Relaxed surfaces of Ti4O5 (I4/m)

Miller indices refer to the conventional cell with roughly a = 6.6 Å, c = 4.1 Å. A slab's termination, or an adsorbate's site, needn't be the most stable one. Unless it was free, the lattice is the bulk crystal's, which may come from another functional.

A (001) slab (30 O and 24 Ti atoms), relaxed in PBEsol:
54
Lattice="6.5461 0 0 0 6.5461 0 0 0 25.0054" pbc="T T F"
O 0 0 7.153
O 3.901 1.201 7.211
O 1.201 2.645 7.211
O 5.345 3.901 7.211
O 2.645 5.345 7.211
Ti 1.921 0.755 7.46
Ti 5.791 1.921 7.46
Ti 0.755 4.625 7.46
Ti 4.625 5.791 7.46
Ti 3.947 1.406 9.277
Ti 1.406 2.6 9.277
Ti 5.14 3.947 9.277
Ti 2.6 5.14 9.277
O 2.007 0.61 9.442
O 5.936 2.007 9.442
O 3.273 3.273 9.387
O 0.61 4.539 9.442
O 4.539 5.936 9.442
O 3.882 1.246 11.402
O 1.246 2.664 11.402
O 5.3 3.882 11.402
O 2.664 5.3 11.402
O 0 0 11.506
Ti 1.866 0.702 11.552
Ti 5.845 1.866 11.552
Ti 0.702 4.68 11.552
Ti 4.68 5.845 11.552
Ti 3.975 1.407 13.453
Ti 1.407 2.571 13.453
O 3.273 3.273 13.499
Ti 5.139 3.975 13.453
Ti 2.571 5.139 13.453
O 2.027 0.609 13.603
O 5.937 2.027 13.603
O 0.609 4.519 13.603
O 4.519 5.937 13.603
O 0 0 15.619
O 3.883 1.266 15.564
O 1.266 2.663 15.564
O 5.28 3.883 15.564
O 2.663 5.28 15.564
Ti 1.867 0.674 15.729
Ti 5.873 1.867 15.729
Ti 0.674 4.68 15.729
Ti 4.68 5.873 15.729
Ti 4.028 1.352 17.546
Ti 1.352 2.518 17.546
Ti 5.194 4.028 17.546
Ti 2.518 5.194 17.546
O 2.072 0.628 17.794
O 5.918 2.072 17.794
O 0.628 4.474 17.794
O 4.474 5.918 17.794
O 3.273 3.273 17.852

A (130) slab (25 O and 20 Ti atoms), relaxed in PBEsol:
45
Lattice="4.1222 0 0 2.0611 10.3503 0 0 0 23.143" pbc="T T F"
O 4.122 2.032 7.198
O 2.061 0.088 7.308
O 2.061 4.187 7.283
O 4.122 6.079 7.325
O 2.061 8.306 7.344
Ti 2.061 6.415 7.518
Ti 2.061 2.102 7.632
Ti 4.122 4.045 7.612
Ti 2.061 10.252 7.561
Ti 2.061 8.26 9.341
Ti 2.061 0.038 9.381
O 4.122 0.018 9.55
O 4.122 4.025 9.521
Ti 2.061 4.123 9.496
O 2.061 6.204 9.54
Ti 4.122 6.166 9.458
O 2.061 2.065 9.553
O 4.122 8.285 9.591
Ti 2.061 1.985 11.514
Ti 4.122 4.273 11.474
O 2.061 8.337 11.531
O 4.122 10.264 11.509
Ti 4.122 0.085 11.629
O 4.122 2.157 11.634
O 2.061 4.083 11.612
O 4.122 6.21 11.572
Ti 4.122 8.148 11.669
O 4.122 0.006 13.59
O 2.061 2.052 13.593
O 4.122 4.135 13.552
O 2.061 6.216 13.603
Ti 2.061 8.298 13.647
O 4.122 8.395 13.622
Ti 4.122 6.255 13.685
Ti 4.122 2.032 13.762
Ti 2.061 4.161 13.802
Ti 4.122 8.375 15.531
Ti 2.061 10.318 15.511
Ti 2.061 2.168 15.582
Ti 2.061 6.006 15.625
O 4.122 1.982 15.835
O 2.061 4.114 15.799
O 4.122 6.341 15.818
O 2.061 0.038 15.945
O 2.061 8.234 15.86
